Relaxed point defects in SeTeCa2 (R-3m)

Each is one defect in a periodic cell, named by the atoms that it adds and removes. Nearby atoms may have rearranged, and its site needn't be the most stable one. Unless it was free, the lattice is the bulk crystal's, which may come from another functional.

Ca in place of one Te atom (Ca25Se12Te11, charge +3, atomic moments summing to 0.2 μB), relaxed in r2SCAN+rVV10:
48
Lattice="-8.6519 2.4976 -7.0985 -2.163 -8.7415 -7.0985 -10.8148 1.2488 7.0985" pbc="T T T"
Te -10.783 -3.708 -10.709
Ca -10.759 -6.214 -8.832
Ca -6.49 -6.214 -8.786
Ca -12.951 -2.488 -8.797
Ca -8.629 -2.519 -8.783
Se -17.254 -4.996 -7.115
Se -12.936 -4.988 -7.145
Se -8.653 -4.997 -7.118
Se -10.762 -1.232 -7.134
Se -4.454 -4.907 -6.988
Se -6.476 -1.414 -6.982
Ca -8.591 -7.483 -5.553
Ca -19.419 -3.719 -5.471
Ca -15.09 -3.705 -5.497
Ca -10.778 -3.703 -5.547
Ca -12.94 0.026 -5.469
Ca -4.35 -7.457 -5.42
Ca -8.636 -0.046 -5.416
Ca -6.542 -3.782 -5.348
Te -14.895 -6.203 -3.58
Te -17.285 -2.488 -3.605
Te -12.927 -2.534 -3.593
Te -15.157 1.322 -3.59
Te -10.775 1.272 -3.597
Te -6.436 1.253 -3.612
Te -6.549 -6.253 -3.541
Te -8.688 -2.553 -3.54
Te -4.289 -2.482 -3.539
Ca -11.959 -6.927 -3.048
Ca -15.189 -1.277 -1.734
Ca -10.79 -1.255 -1.743
Ca -6.466 -1.234 -1.701
Ca -12.971 2.52 -1.742
Ca -8.555 -4.942 -1.589
Ca -2.172 -1.259 -1.648
Ca -13.184 -4.569 -1.347
Ca -17.038 2.098 -1.327
Se -12.786 -7.389 -0.263
Se -13.084 -0.063 -0.135
Se -10.79 -3.706 -0.02
Se -6.435 -3.716 -0.019
Se -8.625 0.032 -0.045
Se -4.281 0.036 -0.039
Ca -10.982 1.154 1.143
Ca -8.591 -2.476 1.601
Ca -12.959 -2.431 1.712
Ca -15.065 1.226 1.718
Te -10.661 -1.071 3.519

Ca in place of one Te atom (Ca25Se12Te11, charge +1, atomic moments summing to 0.3 μB), relaxed in r2SCAN+rVV10:
48
Lattice="-8.6519 2.4976 -7.0985 -2.163 -8.7415 -7.0985 -10.8148 1.2488 7.0985" pbc="T T T"
Te -10.789 -3.702 -10.688
Ca -10.771 -6.214 -8.805
Ca -6.433 -6.233 -8.802
Ca -12.983 -2.481 -8.79
Ca -8.629 -2.469 -8.783
Se -12.99 -4.958 -7.21
Se -8.597 -4.964 -7.188
Se -10.799 -1.254 -7.116
Se -17.203 -5.026 -7.011
Se -4.374 -4.935 -7.03
Se -6.462 -1.353 -6.996
Ca -8.65 -7.427 -5.581
Ca -10.78 -3.815 -5.52
Ca -19.437 -3.725 -5.482
Ca -15.084 -3.716 -5.473
Ca -12.982 0.014 -5.453
Ca -4.34 -7.482 -5.433
Ca -6.509 -3.773 -5.397
Ca -8.665 -0.03 -5.414
Te -14.856 -6.228 -3.567
Te -6.557 -6.239 -3.564
Te -8.673 -2.558 -3.56
Te -17.29 -2.483 -3.595
Te -12.937 -2.53 -3.572
Te -6.437 1.25 -3.589
Te -10.81 1.263 -3.566
Te -15.207 1.369 -3.564
Te -4.285 -2.479 -3.543
Ca -11.643 -6.864 -3.347
Ca -15.176 -1.26 -1.732
Ca -10.79 -1.277 -1.733
Ca -6.484 -1.263 -1.699
Ca -13 2.539 -1.729
Ca -8.712 -5.03 -1.622
Ca -2.139 -1.244 -1.634
Ca -13.045 -4.733 -1.375
Ca -17.127 2.272 -1.278
Se -12.922 -7.467 -0.071
Se -13.074 -0.051 -0.132
Se -8.632 -0.018 -0.106
Se -6.482 -3.737 -0.018
Se -4.309 0.018 -0.039
Se -10.794 -3.651 0.066
Ca -10.95 1.19 1.144
Ca -8.608 -2.462 1.615
Ca -12.941 -2.428 1.7
Ca -15.043 1.246 1.724
Te -10.677 -1.059 3.539

Te in place of one Ca atom (Ca49Se25Te26, charge +2), relaxed in r2SCAN+rVV10:
100
Lattice="-10.8148 -6.2439 7.0985 0 12.4879 7.0985 -10.8148 6.2439 -7.0985" pbc="T T T"
Se -10.813 6.244 -7.034
Te -12.893 5.042 -3.427
Te -8.732 5.043 -3.428
Te -10.812 8.647 -3.425
Te -10.814 6.245 -1.79
Ca -12.984 2.444 -1.602
Ca -8.641 2.445 -1.601
Ca -17.299 2.497 -1.638
Ca -4.326 2.496 -1.637
Ca -15.19 6.26 -1.602
Ca -6.436 6.26 -1.6
Ca -13.017 10.023 -1.6
Ca -8.608 10.023 -1.599
Ca -10.813 13.732 -1.638
Se -17.307 -0.019 0.03
Se -12.973 -0.012 0.026
Se -8.653 -0.012 0.027
Se -4.318 -0.019 0.031
Se -19.479 3.748 0.03
Se -15.134 3.747 0.018
Se -6.49 3.747 0.02
Se -2.146 3.747 0.03
Se -10.814 3.799 -0.036
Se -17.309 7.498 0.027
Se -12.927 7.461 -0.037
Se -8.698 7.462 -0.037
Se -4.316 7.499 0.028
Se -15.15 11.241 0.027
Se -10.812 11.233 0.02
Se -6.476 11.241 0.028
Se -12.987 14.997 0.031
Se -8.639 14.997 0.03
Ca -19.425 1.271 1.631
Ca -2.2 1.271 1.633
Ca -10.812 16.188 1.633
Ca -15.141 1.249 1.682
Ca -10.813 1.207 1.696
Ca -6.484 1.249 1.682
Ca -17.3 4.99 1.681
Ca -12.972 4.994 1.679
Ca -8.654 4.995 1.677
Ca -4.324 4.991 1.682
Ca -10.812 8.736 1.678
Ca -15.176 8.762 1.698
Ca -6.451 8.762 1.697
Ca -12.973 12.487 1.681
Ca -8.652 12.487 1.682
Te -8.653 2.499 3.549
Te -10.814 6.242 3.548
Te -15.174 -1.26 3.561
Te -10.813 -1.259 3.577
Te -6.451 -1.259 3.561
Te -17.313 2.489 3.578
Te -12.972 2.498 3.552
Te -4.313 2.49 3.579
Te -19.49 6.214 3.561
Te -15.134 6.246 3.551
Te -6.491 6.247 3.551
Te -2.135 6.215 3.562
Te -17.309 9.994 3.577
Te -12.975 9.983 3.55
Te -8.649 9.983 3.552
Te -4.316 9.992 3.577
Te -10.813 13.747 3.577
Te -15.127 13.769 3.561
Te -6.497 13.77 3.561
Ca -12.983 0.007 5.446
Ca -8.642 0.008 5.444
Ca -10.812 3.767 5.446
Ca -17.299 7.479 5.445
Ca -12.956 7.479 5.445
Ca -8.671 7.478 5.445
Ca -4.327 7.479 5.445
Ca -15.126 11.24 5.444
Ca -6.498 11.241 5.445
Ca -10.812 -3.757 5.451
Ca -15.128 3.75 5.453
Ca -6.498 3.751 5.452
Ca -19.472 11.242 5.452
Ca -10.813 11.226 5.453
Ca -2.153 11.241 5.452
Se -10.812 1.268 7.093
Se -12.977 4.992 7.113
Se -8.648 4.992 7.113
Se -15.121 8.73 7.092
Se -10.813 8.742 7.112
Se -6.505 8.73 7.091
Ca -10.814 -1.169 8.7
Ca -17.23 9.946 8.699
Ca -4.395 9.946 8.699
Ca -12.97 2.507 8.777
Ca -8.655 2.507 8.775
Ca -15.126 6.241 8.777
Ca -10.813 6.243 8.766
Ca -6.5 6.241 8.775
Ca -12.968 9.979 8.775
Ca -8.658 9.979 8.775
Te -10.812 3.743 10.671
Te -12.977 7.492 10.672
Te -8.647 7.492 10.671

One Ca vacancy (Ca49Se25Te25, charge -2), relaxed in r2SCAN+rVV10:
99
Lattice="-10.8148 -6.2439 7.0985 0 12.4879 7.0985 -10.8148 6.2439 -7.0985" pbc="T T T"
Te -12.971 4.997 -3.558
Te -8.665 4.998 -3.557
Te -10.818 8.727 -3.557
Ca -17.291 2.504 -1.658
Ca -4.346 2.505 -1.659
Ca -12.931 2.561 -1.663
Ca -8.705 2.56 -1.664
Ca -6.575 6.249 -1.662
Ca -15.061 6.251 -1.663
Ca -12.949 9.911 -1.664
Ca -8.689 9.91 -1.662
Ca -10.818 13.714 -1.659
Se -17.302 0.01 -0.011
Se -15.142 3.744 -0.001
Se -6.495 3.743 -0.001
Se -2.179 3.743 -0.012
Se -10.819 11.233 0
Se -8.662 14.972 -0.012
Se -10.818 3.632 0.054
Se -13.078 7.545 0.054
Se -8.559 7.545 0.053
Ca -12.922 5.026 1.561
Ca -8.715 5.027 1.559
Ca -10.818 8.668 1.558
Ca -19.501 1.229 1.712
Ca -10.819 1.248 1.66
Ca -2.137 1.23 1.711
Ca -15.134 1.252 1.651
Ca -6.503 1.251 1.652
Ca -17.296 4.997 1.651
Ca -4.341 4.997 1.65
Ca -15.143 8.737 1.66
Ca -6.495 8.737 1.66
Ca -12.981 12.473 1.652
Ca -8.657 12.473 1.65
Ca -10.817 16.265 1.711
Te -17.291 2.503 3.541
Te -4.346 2.504 3.54
Te -10.818 6.241 3.55
Te -2.174 6.235 3.549
Te -10.818 13.714 3.539
Te -6.501 13.729 3.549
Te -10.818 -1.258 3.554
Te -15.145 -1.242 3.551
Te -6.492 -1.244 3.551
Te -12.985 2.512 3.551
Te -8.653 2.512 3.55
Te -19.462 6.234 3.551
Te -15.13 6.229 3.551
Te -6.507 6.229 3.551
Te -17.313 9.99 3.555
Te -12.965 9.981 3.551
Te -8.674 9.981 3.551
Te -4.326 9.99 3.553
Te -15.137 13.731 3.551
Ca -12.99 0.006 5.438
Ca -8.646 0.005 5.438
Ca -15.147 3.742 5.445
Ca -10.819 3.743 5.427
Ca -6.49 3.741 5.444
Ca -17.304 7.477 5.438
Ca -12.981 7.489 5.427
Ca -8.656 7.489 5.427
Ca -4.333 7.478 5.438
Ca -15.132 11.24 5.438
Ca -10.819 11.238 5.443
Ca -6.505 11.239 5.437
Ca -10.818 -3.745 5.452
Ca -19.466 11.234 5.453
Ca -2.172 11.233 5.452
Se -8.641 -2.502 7.087
Se -15.136 1.246 7.095
Se -10.818 1.244 7.101
Se -6.501 1.246 7.095
Se -17.303 4.999 7.095
Se -12.977 4.994 7.105
Se -8.659 4.994 7.104
Se -4.333 4.999 7.095
Se -15.145 8.739 7.101
Se -10.819 8.734 7.104
Se -6.492 8.739 7.101
Se -2.159 8.727 7.086
Se -12.985 12.477 7.095
Se -8.652 12.478 7.094
Se -4.335 12.497 7.086
Ca -10.817 -1.296 8.778
Ca -12.987 2.481 8.753
Ca -8.649 2.48 8.755
Ca -15.159 6.243 8.753
Ca -10.818 6.241 8.756
Ca -6.477 6.243 8.754
Ca -17.344 10.01 8.777
Ca -12.991 9.999 8.754
Ca -8.646 10 8.753
Ca -4.292 10.009 8.777
Te -10.818 3.737 10.644
Te -12.986 7.491 10.643
Te -8.65 7.492 10.643
Se -10.819 6.241 14.169
